Relaxed point defects in MoSi2N4 (R3m)

Each is one defect in a periodic cell, named by the atoms that it adds and removes. Nearby atoms may have rearranged, and its site needn't be the most stable one. Unless it was free, the lattice is the bulk crystal's, which may come from another functional.

N in place of one Si atom (Mo12N49Si23, charge -5), loosely relaxed in r2SCAN+rVV10:
84
Lattice="-8.6501 -4.9941 0 -8.6501 4.9941 0 2.8834 -3.3294 -9.9978" pbc="T T T"
Mo -5.764 -4.989 -9.959
Mo -2.873 -4.987 -9.992
Mo -12.971 -2.514 -9.981
Mo -1.428 -2.475 -9.988
Mo 1.436 -2.52 -9.96
N -4.305 -5.851 -8.714
N -7.212 -5.833 -8.702
N -5.773 -3.364 -8.652
N -0.008 -3.355 -8.712
N -11.526 -3.337 -8.728
N -8.62 -3.328 -8.74
N -2.898 -3.322 -8.725
N -7.194 -0.851 -8.737
N -4.313 -0.876 -8.74
N -10.081 -0.846 -8.738
N -1.434 -0.814 -8.736
N -5.758 1.631 -8.72
Si -7.203 -5.838 -6.988
Si -4.317 -5.844 -6.994
Si -11.529 -3.341 -7.005
Si -8.637 -3.333 -7.017
Si -2.873 -3.339 -6.985
Si 0.002 -3.345 -6.982
Si -4.316 -0.851 -7.024
Si -10.083 -0.842 -7.006
Si -7.203 -0.846 -7.012
Si -1.431 -0.832 -7.014
Si -5.763 1.641 -6.99
Si -5.76 -3.347 -6.942
N -8.645 -4.994 -6.476
N -12.973 -2.516 -6.477
N -10.088 -2.508 -6.496
N -7.208 -2.504 -6.454
N -4.312 -2.504 -6.452
N -1.432 -2.485 -6.512
N -11.528 -0.019 -6.5
N -8.645 -0.018 -6.496
N -5.754 -0.024 -6.493
N -2.877 -0.011 -6.492
N -7.202 2.483 -6.482
N -5.757 -5.022 -6.44
N -10.485 1.179 -3.927
N -7.057 0.931 -3.65
N -8.603 -1.798 -3.569
N -11.585 -1.675 -3.552
N -4.352 -4.161 -3.47
N -7.208 -4.141 -3.482
N -14.437 -1.61 -3.492
N -5.737 -1.647 -3.483
N -0.001 -1.604 -3.505
N -2.924 -1.525 -3.472
N -4.312 0.877 -3.481
N -10.106 -4.109 -3.444
Si -11.336 0.025 -3.105
Si -10.128 2.522 -3.099
Si -8.665 -4.951 -2.984
Si -13.007 -2.458 -3.026
Si -7.175 -2.469 -2.979
Si -4.283 -2.494 -3.023
Si -14.412 0.024 -2.993
Si -5.816 0.06 -3.037
Si -2.893 0.082 -2.962
Si -7.23 2.445 -3.049
Si -10.086 -2.365 -2.937
N -9.281 -0.674 -2.892
N -12.971 -2.483 -1.259
N -4.311 -2.498 -1.253
N -8.7 -0.149 -1.268
N -11.487 -0.004 -1.291
N -5.76 0.004 -1.256
N -10.08 2.487 -1.299
N -7.209 2.473 -1.274
N -8.65 -4.994 -1.23
N -10.087 -2.534 -1.197
N -7.188 -2.506 -1.23
N -14.429 0.002 -1.244
N -2.883 0.008 -1.218
Mo -14.403 -1.664 -0.005
Mo -11.524 -1.659 0
Mo -12.964 0.825 -0.014
Mo -10.012 0.78 -0.03
Mo -7.288 0.762 -0.027
Mo -11.53 3.312 -0.002
Mo -8.635 3.297 -0.012

N in place of one Si atom (Mo12N49Si23, charge -7), loosely relaxed in r2SCAN+rVV10:
84
Lattice="-8.6501 -4.9941 0 -8.6501 4.9941 0 2.8834 -3.3294 -9.9978" pbc="T T T"
Mo -2.869 -4.963 -9.989
Mo 0.005 -4.977 -9.992
N -5.776 1.693 -8.863
N -8.656 -3.308 -8.761
N -5.758 -3.317 -8.766
N -7.204 -5.805 -8.734
N -4.331 -5.81 -8.729
N -11.549 -3.319 -8.731
N -2.875 -3.303 -8.749
N 0.004 -3.305 -8.732
N -10.086 -0.811 -8.729
N -7.223 -0.833 -8.741
N -4.311 -0.831 -8.747
N -1.449 -0.807 -8.746
Si -7.215 -5.861 -6.964
Si -4.319 -5.859 -6.959
Si -11.596 -3.251 -6.962
Si -8.644 -3.285 -7.032
Si -5.763 -3.321 -7.025
Si -2.888 -3.286 -7.025
Si 0.058 -3.25 -6.962
Si -10.077 -0.788 -6.984
Si -1.459 -0.789 -6.997
Si -7.12 -0.736 -6.943
Si -4.415 -0.737 -6.929
N -5.772 0.32 -6.868
N -7.203 -2.487 -6.554
N -4.329 -2.49 -6.558
N -5.77 -4.962 -6.512
N -8.676 -4.919 -6.519
N -10.051 -2.456 -6.511
N -1.484 -2.453 -6.516
N -8.633 0.039 -6.492
N -2.897 0.044 -6.496
N -11.51 0.075 -6.514
N -12.8 -2.355 -6.324
N 1.265 -2.355 -6.329
N -5.733 -0.522 -5.526
Si -5.71 -0.065 -3.887
N -4.46 -4.243 -3.621
N -2.896 -1.49 -3.635
N -9.949 0.755 -3.626
N -4.304 0.922 -3.552
N -7.262 -4.18 -3.504
N -10.099 -4.091 -3.507
N -14.468 -1.681 -3.503
N -8.586 -1.685 -3.499
N -0.086 -1.698 -3.472
N -11.522 -1.564 -3.456
N -7.175 0.828 -3.545
N -5.68 -1.76 -3.418
Si -8.705 -5.022 -3.026
Si -4.112 -2.614 -2.981
Si -7.142 -2.513 -2.972
Si -12.974 -2.434 -3.026
Si -10.092 -2.424 -3.003
Si -14.475 -0.026 -3.025
Si -8.573 -0.018 -3.025
Si -2.908 0.078 -3.02
Si -11.529 0.264 -2.996
Si -10.321 2.379 -3.001
Si -7.258 2.473 -3.027
N -8.667 -4.982 -1.298
N -12.978 -2.47 -1.277
N -10.087 -2.469 -1.263
N -14.434 0.013 -1.275
N -11.541 0.031 -1.254
N -8.633 0.005 -1.284
N -2.886 0.028 -1.28
N -10.108 2.506 -1.254
N -7.22 2.503 -1.281
N -7.202 -2.495 -1.246
N -4.308 -2.487 -1.237
N -5.755 0.01 -1.207
Mo -7.236 -4.162 -0.002
Mo -10.074 -4.149 -0.009
Mo -14.429 -1.652 -0.005
Mo -8.648 -1.656 0
Mo -11.535 -1.645 -0.006
Mo -10.095 0.849 -0.014
Mo -7.182 0.841 -0.019
Mo -4.339 0.847 -0.012
Mo -12.984 0.854 -0.001
Mo -8.66 3.358 -0.012

N in place of one Si atom (Mo12N49Si23, charge -2, atomic moments summing to 0.8 μB), loosely relaxed in r2SCAN+rVV10:
84
Lattice="-8.6501 -4.9941 0 -8.6501 4.9941 0 2.8834 -3.3294 -9.9978" pbc="T T T"
Mo -8.64 -5.013 -9.991
Mo -5.764 -5.023 -9.974
Mo -2.894 -5.008 -9.983
Mo -10.098 -2.506 -9.989
Mo -1.433 -2.508 -9.996
Mo 1.437 -2.524 -9.973
Mo -12.983 -2.525 -9.94
N -8.643 -3.33 -8.761
N -5.762 -3.326 -8.762
N -2.89 -3.326 -8.758
N -7.229 -0.879 -8.798
N -4.303 -0.847 -8.796
N -1.431 -0.837 -8.751
N -7.2 -5.845 -8.707
N -4.329 -5.837 -8.713
N -11.524 -3.345 -8.727
N 0.008 -3.337 -8.732
N -10.098 -0.833 -8.734
N -5.847 1.5 -8.688
N -6.337 1.11 -7.444
Si -7.227 -0.778 -7.054
Si -4.279 -0.767 -7.057
Si -8.639 -3.28 -7.007
Si -5.754 -3.296 -7.01
Si -2.869 -3.286 -7.002
Si -10.105 -0.793 -6.967
Si -1.406 -0.811 -6.987
Si -4.318 -5.868 -6.92
Si -7.2 -5.817 -6.913
Si -11.562 -3.257 -6.934
Si 0.128 -3.288 -6.946
N -5.753 0.041 -6.656
N -8.655 -4.909 -6.503
N -5.75 -4.936 -6.485
N -10.049 -2.457 -6.497
N -7.193 -2.451 -6.525
N -1.441 -2.475 -6.518
N -4.324 -2.429 -6.524
N -8.658 0.013 -6.477
N -2.852 0.026 -6.509
N -11.529 0.072 -6.492
N -12.826 -2.402 -6.348
N 1.236 -2.291 -6.196
N -10.094 -4.175 -3.488
N -7.214 -4.176 -3.486
N -4.329 -4.174 -3.498
N -14.41 -1.665 -3.502
N -11.52 -1.677 -3.493
N -8.648 -1.687 -3.492
N -5.777 -1.682 -3.5
N -2.896 -1.677 -3.51
N -0.015 -1.669 -3.492
N -10.093 0.813 -3.515
N -7.211 0.809 -3.516
N -4.328 0.812 -3.504
Si -7.206 2.485 -3.051
Si -8.654 -5.009 -2.978
Si -12.972 -2.509 -3.027
Si -10.09 -2.512 -2.98
Si -7.212 -2.516 -2.974
Si -4.332 -2.511 -2.993
Si -14.419 -0.013 -2.987
Si -11.534 -0.016 -3.002
Si -8.649 -0.019 -3.006
Si -5.77 -0.013 -3.002
Si -2.888 -0.014 -2.997
Si -10.101 2.481 -3.021
N -12.958 -2.511 -1.271
N -4.345 -2.51 -1.255
N -11.544 -0.019 -1.263
N -8.648 -0.031 -1.266
N -5.761 -0.023 -1.263
N -2.88 -0.013 -1.257
N -10.115 2.47 -1.286
N -7.191 2.476 -1.296
N -8.651 -5.016 -1.235
N -10.081 -2.516 -1.24
N -7.215 -2.528 -1.232
N -14.427 -0.001 -1.244
Mo -14.402 -1.672 -0.014
Mo -10.1 0.809 -0.026
Mo -7.2 0.815 -0.026
Mo -11.545 3.318 -0.007
Mo -8.66 3.277 -0.04

N in place of one Mo atom (Mo11N49Si24, charge +1), loosely relaxed in r2SCAN+rVV10:
84
Lattice="-8.6501 -4.9941 0 -8.6501 4.9941 0 2.8834 -3.3294 -9.9978" pbc="T T T"
Mo -4.364 -7.507 -9.991
Mo -2.872 -5.05 -9.956
Mo -8.656 -4.962 -9.992
Mo -10.095 -2.491 -9.976
Mo -7.217 -2.486 -9.979
Mo -4.299 -2.514 -9.993
Mo -1.379 -2.461 -9.994
Mo -5.781 -0.066 -9.96
N -7.201 -5.787 -8.751
N -4.356 -5.831 -8.751
N -1.461 -0.794 -8.752
N -2.848 -3.369 -8.74
N -11.551 -3.337 -8.748
N -8.655 -3.298 -8.723
N -5.76 -3.334 -8.744
N -0.008 -3.116 -8.725
N -10.276 -0.885 -8.719
N -7.027 -0.877 -8.719
N -4.302 -0.845 -8.746
N -5.81 1.625 -8.741
Si -7.212 -5.821 -6.995
Si -4.332 -5.817 -6.987
Si -11.536 -3.32 -6.991
Si -8.656 -3.317 -6.965
Si -5.775 -3.321 -6.99
Si -2.882 -3.33 -6.982
Si -0.005 -3.294 -7.026
Si -10.116 -0.827 -7.01
Si -7.196 -0.825 -7.006
Si -4.331 -0.824 -6.984
Si -1.45 -0.825 -6.994
Si -5.778 1.665 -6.98
N -8.656 0.015 -6.577
N -8.656 -4.991 -6.493
N -5.774 -4.984 -6.49
N -12.982 -2.489 -6.503
N -10.099 -2.489 -6.473
N -7.214 -2.489 -6.472
N -4.329 -2.491 -6.495
N -1.456 -2.484 -6.471
N -11.55 0.009 -6.462
N -5.763 0.009 -6.461
N -2.889 0.009 -6.492
N -7.207 2.509 -6.473
N -10.078 -4.156 -3.527
N -7.225 -4.179 -3.479
N -4.329 -4.18 -3.522
N -14.43 -1.669 -3.49
N -11.539 -1.682 -3.499
N -8.645 -1.669 -3.491
N -5.76 -1.688 -3.467
N -0.015 -1.687 -3.472
N -2.889 -1.628 -3.533
N -10.097 0.813 -3.527
N -7.201 0.813 -3.481
N -4.348 0.838 -3.526
Si -4.301 -2.509 -3.079
Si -10.124 2.485 -3.086
Si -8.671 -5.007 -2.982
Si -12.986 -2.503 -2.998
Si -10.09 -2.503 -3
Si -7.214 -2.513 -2.991
Si -14.426 -0.007 -2.997
Si -11.538 -0.021 -3.01
Si -8.65 -0.006 -2.999
Si -5.753 -0.013 -2.98
Si -2.887 0.047 -3.004
Si -7.212 2.48 -2.997
N -4.147 -2.528 -1.289
N -11.536 -0.012 -1.256
N -2.883 0.227 -1.298
N -10.272 2.467 -1.297
N -8.718 -5.026 -1.226
N -12.994 -2.464 -1.24
N -10.084 -2.458 -1.242
N -7.199 -2.512 -1.239
N -14.427 0.018 -1.244
N -8.652 0.017 -1.249
N -5.702 -0.038 -1.225
N -7.224 2.479 -1.247
N -11.537 2.638 -0.594
Mo -14.431 -1.652 -0.001
Mo -8.648 -1.648 -0.001
Mo -1.505 0.87 0.001

N in place of one Mo atom (Mo11N49Si24, charge -1), loosely relaxed in r2SCAN+rVV10:
84
Lattice="-8.6501 -4.9941 0 -8.6501 4.9941 0 2.8834 -3.3294 -9.9978" pbc="T T T"
Mo -2.871 -5.074 -9.996
Mo -8.658 -4.994 -9.997
Mo -13.002 -2.516 -9.996
Mo -10.115 -2.494 -9.996
Mo -5.676 -0.063 -9.996
N -7.731 -0.014 -9.993
N -7.206 -0.857 -8.872
N -7.198 -5.82 -8.752
N -10.199 -0.904 -8.752
N -4.352 -5.853 -8.737
N -5.743 -3.353 -8.743
N -2.839 -3.365 -8.748
N -11.561 -3.348 -8.74
N -8.662 -3.341 -8.747
N -0.026 -3.111 -8.704
N -4.283 -0.864 -8.731
N -1.456 -0.806 -8.738
N -5.796 1.641 -8.745
Si -10.132 -0.839 -7.063
Si -7.252 -0.798 -7.074
Si -7.217 -5.827 -7.01
Si -4.338 -5.824 -6.997
Si -11.545 -3.327 -7.001
Si -8.67 -3.326 -7.013
Si -5.772 -3.325 -7.007
Si -2.886 -3.335 -7.004
Si -0.023 -3.282 -7.027
Si -4.333 -0.838 -6.992
Si -1.458 -0.828 -6.995
Si -5.782 1.671 -7.009
N -7.222 -2.46 -6.564
N -8.681 0.022 -6.579
N -8.658 -4.99 -6.491
N -5.784 -4.985 -6.486
N -12.99 -2.498 -6.486
N -10.102 -2.498 -6.483
N -4.334 -2.5 -6.492
N -1.472 -2.483 -6.455
N -11.553 0.002 -6.475
N -5.799 -0.01 -6.54
N -2.902 0.005 -6.476
N -7.21 2.504 -6.467
N -10.094 -4.157 -3.525
N -7.224 -4.162 -3.51
N -4.336 -4.163 -3.511
N -14.435 -1.659 -3.518
N -11.542 -1.661 -3.502
N -8.668 -1.656 -3.51
N -5.787 -1.663 -3.518
N -0.031 -1.675 -3.456
N -7.218 0.827 -3.504
N -4.355 0.844 -3.537
N -2.916 -1.644 -3.413
N -10.104 0.869 -3.434
Si -8.667 -4.989 -2.989
Si -12.992 -2.494 -3.004
Si -10.102 -2.499 -2.992
Si -7.223 -2.495 -3
Si -14.429 0.003 -2.997
Si -11.553 0.004 -2.989
Si -8.657 0.003 -2.991
Si -5.77 -0.007 -2.992
Si -2.906 0.046 -2.969
Si -7.215 2.491 -3.01
Si -4.365 -2.504 -2.934
Si -10.135 2.531 -2.926
N -8.678 -5.018 -1.252
N -12.989 -2.47 -1.259
N -7.235 -2.523 -1.259
N -14.444 -0.017 -1.257
N -11.547 -0.011 -1.252
N -8.625 -0.024 -1.254
N -2.908 0.218 -1.289
N -7.167 2.467 -1.268
N -4.436 -2.57 -1.244
N -10.082 -2.489 -1.246
N -5.724 -0.036 -1.247
N -10.086 2.471 -1.127
Mo -8.636 -1.679 0.001
Mo -10.085 0.748 -0.003
Mo -7.17 0.8 0
Mo -1.494 0.822 -0.001
Mo -4.278 0.86 -0.001
Mo -5.759 3.324 0

N in place of one Mo atom (Mo11N49Si24, charge -3), loosely relaxed in r2SCAN+rVV10:
84
Lattice="-8.6501 -4.9941 0 -8.6501 4.9941 0 2.8834 -3.3294 -9.9978" pbc="T T T"
Mo -2.879 -5.068 -9.972
Mo -10.156 -2.459 -9.973
Mo -1.376 -2.477 -9.991
Mo -7.153 -2.449 -9.993
N -4.389 -5.824 -8.761
N -11.561 -3.39 -8.76
N -4.293 -0.853 -8.751
N -7.208 -5.793 -8.75
N -8.626 -3.261 -8.727
N -5.727 -3.341 -8.743
N -2.814 -3.344 -8.727
N -0.001 -3.207 -8.745
N -7.097 -0.902 -8.743
N -1.427 -0.796 -8.743
N -5.776 1.656 -8.741
N -10.544 -1.094 -8.495
Si 0.009 -3.316 -7.067
Si -7.192 -0.833 -7.067
Si -7.188 -5.826 -7.018
Si -4.28 -5.81 -7.018
Si -11.496 -3.3 -7.016
Si -8.625 -3.314 -6.986
Si -5.75 -3.321 -7.009
Si -2.856 -3.317 -6.988
Si -4.313 -0.815 -7.02
Si -1.424 -0.822 -7.006
Si -5.752 1.672 -7.01
Si -10.125 -0.852 -6.931
N -8.626 -4.991 -6.495
N -5.748 -4.989 -6.497
N -12.951 -2.483 -6.503
N -7.183 -2.494 -6.467
N -4.312 -2.477 -6.49
N -1.426 -2.477 -6.468
N -8.643 0.004 -6.534
N -5.75 0.014 -6.489
N -2.87 0.013 -6.497
N -7.187 2.504 -6.487
N -10.052 -2.537 -6.381
N -11.549 0.056 -6.383
N -10.082 -4.159 -3.525
N -7.204 -4.161 -3.515
N -4.329 -4.178 -3.541
N -14.414 -1.667 -3.513
N -11.532 -1.658 -3.501
N -8.649 -1.663 -3.513
N -5.78 -1.659 -3.544
N -2.873 -1.661 -3.453
N 0.013 -1.662 -3.528
N -10.087 0.822 -3.526
N -7.2 0.828 -3.5
N -4.329 0.838 -3.525
Si -4.332 -2.502 -3.122
Si -8.653 -4.999 -3.003
Si -12.969 -2.498 -2.99
Si -10.091 -2.499 -2.994
Si -7.215 -2.499 -2.999
Si -14.42 -0.008 -2.996
Si -11.523 0.01 -2.982
Si -8.646 0.002 -2.99
Si -5.752 0.002 -2.981
Si -7.206 2.495 -2.99
Si -2.878 0.028 -2.937
Si -10.062 2.483 -2.943
N -4.496 -2.594 -1.359
N -8.664 -5.005 -1.276
N -12.962 -2.463 -1.258
N -10.095 -2.459 -1.263
N -7.234 -2.506 -1.264
N -14.437 -0.023 -1.261
N -8.612 -0.013 -1.259
N -11.526 0.074 -1.25
N -2.88 0.156 -1.269
N -9.948 2.416 -1.275
N -7.173 2.474 -1.26
N -5.698 -0.031 -1.25
N -3.641 -2.115 -0.426
Mo -7.246 -4.183 -0.008
Mo -8.663 -1.658 -0.012
Mo -11.535 -1.611 0
Mo -7.158 0.805 0
Mo -1.453 0.834 -0.008
Mo -8.655 3.315 -0.009
Mo -5.763 3.308 -0.01

N in place of one Mo atom (Mo11N49Si24, charge -5), loosely relaxed in r2SCAN+rVV10:
84
Lattice="-8.6501 -4.9941 0 -8.6501 4.9941 0 2.8834 -3.3294 -9.9978" pbc="T T T"
Mo -11.526 -4.992 -9.992
Mo -5.766 -5.003 -9.995
N -0.584 -4.656 -9.467
N -0.07 -3.505 -8.756
N -8.641 -3.31 -8.753
N -2.868 -3.337 -8.761
N -9.973 -0.683 -8.758
N -5.779 1.645 -8.751
N -7.225 -5.843 -8.746
N -4.318 -5.836 -8.738
N -5.74 -3.355 -8.75
N -11.529 -3.305 -8.746
N -7.065 -0.917 -8.695
N -4.29 -0.845 -8.748
N -1.429 -0.833 -8.735
Si -7.264 -5.86 -7.015
Si -4.383 -5.861 -6.988
Si -2.673 -3.451 -7.012
Si -0.228 -3.479 -6.96
Si -5.72 -3.354 -7.011
Si -11.533 -3.265 -7.014
Si -8.649 -3.263 -7.022
Si -7.124 -0.882 -7.019
Si -4.28 -0.861 -7.01
Si -1.441 -0.766 -6.984
Si -10.076 -0.56 -6.962
Si -5.824 1.63 -7.021
N -10.096 -2.391 -6.559
N -7.302 2.447 -6.559
N -5.822 -5.029 -6.504
N -8.651 -4.932 -6.503
N -13.031 -2.526 -6.502
N -7.166 -2.545 -6.471
N -4.258 -2.537 -6.526
N -5.705 -0.014 -6.471
N -2.881 0.064 -6.503
N -1.445 -2.335 -6.368
N -11.676 -0.08 -6.371
N -8.483 -0.097 -6.344
N -10.064 -4.168 -3.551
N -5.774 -1.654 -3.559
N -4.337 0.834 -3.558
N -7.191 -4.159 -3.507
N -4.311 -4.182 -3.547
N -14.41 -1.669 -3.511
N -11.528 -1.686 -3.506
N -8.644 -1.673 -3.507
N -2.877 -1.668 -3.498
N 0.016 -1.658 -3.531
N -10.09 0.818 -3.541
N -7.212 0.838 -3.507
Si -8.64 -5.001 -3.005
Si -12.971 -2.514 -2.99
Si -10.083 -2.517 -2.991
Si -7.193 -2.494 -2.994
Si -4.33 -2.504 -2.984
Si -14.397 0.002 -2.991
Si -11.525 -0.006 -3.013
Si -8.653 -0.001 -2.993
Si -5.759 -0.003 -3.034
Si -2.88 0.007 -2.982
Si -7.211 2.501 -2.983
Si -10.078 2.49 -2.943
N -8.645 -5.013 -1.277
N -4.508 -2.598 -1.339
N -12.983 -2.477 -1.255
N -10.076 -2.484 -1.266
N -7.228 -2.501 -1.257
N -14.424 -0.021 -1.265
N -11.513 0.004 -1.281
N -8.631 -0.023 -1.263
N -5.738 -0.015 -1.295
N -2.883 0.212 -1.338
N -9.972 2.426 -1.286
N -7.178 2.492 -1.257
Mo -7.217 -4.168 -0.004
Mo -11.527 -1.655 -0.004
Mo -5.74 -1.683 -0.037
Mo -10.086 0.848 -0.009
Mo -7.183 0.814 -0.012
Mo -4.293 0.82 -0.037
Mo -1.45 0.808 -0.029
Mo -12.957 0.852 -0.035
Mo -8.663 3.313 -0.007

N in place of one Mo atom (Mo11N49Si24, charge -2, atomic moments summing to 0.9 μB), loosely relaxed in r2SCAN+rVV10:
84
Lattice="-8.6501 -4.9941 0 -8.6501 4.9941 0 2.8834 -3.3294 -9.9978" pbc="T T T"
Mo -2.877 -5.067 -9.97
Mo -10.153 -2.456 -9.97
Mo -7.164 -2.459 -9.994
Mo -1.384 -2.481 -9.992
N -7.209 -5.785 -8.754
N -4.387 -5.831 -8.76
N -11.567 -3.384 -8.759
N -4.287 -0.859 -8.754
N -8.623 -3.258 -8.728
N -5.728 -3.342 -8.748
N -2.807 -3.344 -8.727
N 0.012 -3.179 -8.737
N -7.066 -0.903 -8.738
N -1.43 -0.798 -8.749
N -5.8 1.644 -8.749
N -10.527 -1.084 -8.509
Si 0.01 -3.313 -7.054
Si -7.188 -0.833 -7.056
Si -7.191 -5.824 -7.013
Si -4.287 -5.812 -7.012
Si -11.501 -3.305 -7.01
Si -8.628 -3.313 -6.98
Si -5.752 -3.322 -7.007
Si -2.857 -3.32 -6.982
Si -4.313 -0.818 -7.014
Si -1.426 -0.824 -7.005
Si -5.757 1.67 -7.008
Si -10.127 -0.853 -6.936
N -8.63 -4.991 -6.5
N -5.752 -4.988 -6.499
N -12.957 -2.486 -6.507
N -7.185 -2.494 -6.468
N -4.313 -2.48 -6.493
N -1.427 -2.478 -6.468
N -8.643 0.003 -6.542
N -5.749 0.013 -6.486
N -2.871 0.01 -6.499
N -7.187 2.506 -6.485
N -10.058 -2.536 -6.387
N -11.551 0.05 -6.389
N -10.081 -4.157 -3.527
N -7.208 -4.164 -3.507
N -4.331 -4.177 -3.537
N -14.413 -1.667 -3.507
N -11.534 -1.659 -3.495
N -8.65 -1.663 -3.507
N -5.781 -1.662 -3.54
N 0.016 -1.661 -3.53
N -10.087 0.821 -3.527
N -7.201 0.827 -3.496
N -4.33 0.837 -3.526
N -2.871 -1.66 -3.448
Si -4.332 -2.502 -3.127
Si -8.656 -5.001 -3.003
Si -12.971 -2.499 -2.991
Si -10.091 -2.498 -2.996
Si -7.216 -2.501 -2.999
Si -14.423 -0.008 -2.996
Si -11.525 0.009 -2.989
Si -8.647 0 -2.991
Si -5.752 0 -2.987
Si -2.877 0.032 -2.952
Si -10.057 2.482 -2.956
Si -7.205 2.494 -2.995
N -4.484 -2.588 -1.354
N -8.689 -5.017 -1.266
N -12.967 -2.463 -1.251
N -10.095 -2.451 -1.257
N -7.233 -2.514 -1.259
N -14.442 -0.018 -1.258
N -8.613 -0.015 -1.253
N -11.523 0.075 -1.25
N -2.874 0.19 -1.279
N -9.915 2.404 -1.284
N -7.166 2.468 -1.256
N -5.694 -0.031 -1.25
N -3.623 -2.102 -0.443
Mo -7.256 -4.19 -0.006
Mo -10.127 -4.139 -0.006
Mo -8.656 -1.657 -0.01
Mo -11.536 -1.605 0.001
Mo -7.154 0.799 0
Mo -8.646 3.285 -0.007
Mo -5.763 3.317 -0.009

N in place of one Mo atom (Mo11N49Si24, charge -4, atomic moments summing to 0.8 μB), loosely relaxed in r2SCAN+rVV10:
84
Lattice="-8.6501 -4.9941 0 -8.6501 4.9941 0 2.8834 -3.3294 -9.9978" pbc="T T T"
Mo -2.851 -5.075 -9.97
Mo -7.167 -2.452 -9.994
Mo -1.378 -2.496 -9.994
Mo -10.142 -2.428 -9.969
N -4.386 -5.821 -8.764
N -11.555 -3.387 -8.762
N -4.299 -0.853 -8.75
N -7.213 -5.8 -8.748
N -8.639 -3.271 -8.72
N -5.737 -3.341 -8.742
N -2.828 -3.348 -8.721
N 0.006 -3.207 -8.733
N -7.091 -0.9 -8.73
N -1.432 -0.808 -8.746
N -5.77 1.659 -8.74
N -10.572 -1.11 -8.442
Si 0.011 -3.318 -7.064
Si -7.19 -0.833 -7.065
Si -7.185 -5.829 -7.02
Si -4.267 -5.809 -7.029
Si -11.488 -3.289 -7.027
Si -8.626 -3.318 -6.983
Si -5.752 -3.321 -7.012
Si -2.859 -3.315 -6.985
Si -4.314 -0.81 -7.023
Si -1.424 -0.825 -7.011
Si -5.746 1.675 -7.01
Si -10.124 -0.851 -6.889
N -8.625 -4.997 -6.493
N -5.743 -4.991 -6.5
N -12.946 -2.48 -6.5
N -7.185 -2.497 -6.461
N -4.315 -2.473 -6.486
N -1.427 -2.478 -6.464
N -8.638 0.005 -6.508
N -5.749 0.019 -6.482
N -2.867 0.018 -6.502
N -7.182 2.501 -6.481
N -10.046 -2.543 -6.355
N -11.552 0.065 -6.358
N -4.327 -4.176 -3.552
N -5.782 -1.655 -3.556
N -10.075 -4.158 -3.536
N -7.198 -4.157 -3.514
N -14.412 -1.664 -3.512
N -11.535 -1.663 -3.506
N -8.648 -1.663 -3.512
N -2.86 -1.654 -3.502
N 0.019 -1.656 -3.54
N -10.091 0.82 -3.536
N -7.205 0.829 -3.504
N -4.333 0.836 -3.536
Si -4.319 -2.492 -3.137
Si -8.649 -4.996 -3.006
Si -12.971 -2.503 -2.987
Si -10.091 -2.502 -2.994
Si -7.209 -2.495 -2.994
Si -14.413 -0.003 -2.991
Si -11.526 0.008 -2.984
Si -8.651 0.004 -2.988
Si -5.755 0.002 -2.982
Si -10.061 2.487 -2.953
Si -7.208 2.497 -2.99
Si -2.876 0.025 -2.95
N -4.481 -2.585 -1.394
N -8.657 -5.002 -1.28
N -12.966 -2.474 -1.258
N -10.101 -2.465 -1.267
N -7.226 -2.5 -1.262
N -14.425 -0.017 -1.26
N -8.622 -0.012 -1.261
N -5.712 -0.03 -1.255
N -11.534 0.061 -1.257
N -2.876 0.162 -1.292
N -9.94 2.415 -1.296
N -7.179 2.473 -1.263
N -3.668 -2.124 -0.376
Mo -7.238 -4.18 -0.008
Mo -8.675 -1.658 -0.011
Mo -11.542 -1.621 0
Mo -7.174 0.805 0.001
Mo -1.447 0.825 -0.009
Mo -8.658 3.325 -0.009
Mo -5.768 3.305 -0.01

Si in place of one N atom (Mo12N47Si25, charge +1), loosely relaxed in r2SCAN+rVV10:
84
Lattice="-8.6501 -4.9941 0 -8.6501 4.9941 0 2.8834 -3.3294 -9.9978" pbc="T T T"
Mo -4.33 -7.486 -9.988
Mo -11.542 -4.985 -9.985
Mo -8.67 -5.001 -9.979
Mo -5.79 -5.029 -9.997
Mo -2.897 -4.982 -9.991
Mo -0.02 -4.976 -9.961
Mo -10.113 -2.492 -9.962
Mo -1.452 -2.498 -9.983
Mo 1.431 -2.497 -9.979
Mo -5.776 0.02 -9.974
Mo -7.293 -2.451 -9.899
N -7.25 -5.834 -8.72
N -4.304 -5.822 -8.729
N -8.715 -3.368 -8.692
N -11.549 -3.324 -8.722
N -5.785 -3.321 -8.742
N -2.88 -3.345 -8.73
N -0.016 -3.344 -8.692
N -10.089 -0.807 -8.686
N -4.344 -0.792 -8.72
N -1.458 -0.842 -8.721
N -7.243 -0.745 -8.663
N -5.769 1.68 -8.723
Si -7.219 -5.813 -6.983
Si -4.342 -5.822 -6.99
Si -11.552 -3.331 -6.977
Si -8.669 -3.338 -6.965
Si -5.77 -3.331 -7.006
Si -2.901 -3.323 -6.998
Si -0.009 -3.264 -6.976
Si -10.159 -0.857 -6.972
Si -7.161 -0.85 -6.968
Si -4.325 -0.826 -6.983
Si -1.454 -0.821 -6.975
Si -5.768 1.674 -6.982
N -5.777 -4.988 -6.476
N -12.985 -2.488 -6.466
N -7.219 -2.496 -6.457
N -4.336 -2.491 -6.48
N -2.891 0.005 -6.461
N -7.214 2.504 -6.452
N -8.662 -4.997 -6.447
N -10.11 -2.494 -6.439
N -1.459 -2.495 -6.446
N -11.55 0.011 -6.44
N -5.766 0.011 -6.438
N -8.662 0.008 -6.194
Si -8.583 -0.039 -4.286
N -8.625 -1.67 -3.653
N -7.193 0.812 -3.65
N -10.076 -4.172 -3.506
N -7.188 -4.172 -3.505
N -4.286 -4.174 -3.489
N -14.4 -1.675 -3.508
N -11.518 -1.67 -3.504
N -5.742 -1.679 -3.512
N -2.853 -1.692 -3.487
N 0.01 -1.676 -3.504
N -4.306 0.819 -3.504
N -9.929 0.739 -3.39
Si -8.632 -4.995 -2.992
Si -12.966 -2.513 -2.991
Si -10.078 -2.504 -3.017
Si -7.185 -2.501 -3.013
Si -4.303 -2.51 -2.974
Si -14.397 -0.01 -2.99
Si -5.751 -0.019 -3.014
Si -2.865 -0.011 -2.986
Si -7.197 2.489 -3.017
Si -11.527 -0.039 -2.947
Si -10.056 2.511 -2.943
Si -8.788 0.079 -1.597
N -10.1 -2.523 -1.272
N -7.225 -2.508 -1.27
N -5.767 0.024 -1.271
N -7.196 2.519 -1.272
N -8.655 -4.995 -1.244
N -12.978 -2.496 -1.244
N -4.33 -2.491 -1.228
N -14.414 0.007 -1.242
N -11.56 0.019 -1.221
N -2.888 -0.005 -1.237
N -10.126 2.514 -1.216
Mo -7.195 0.872 0
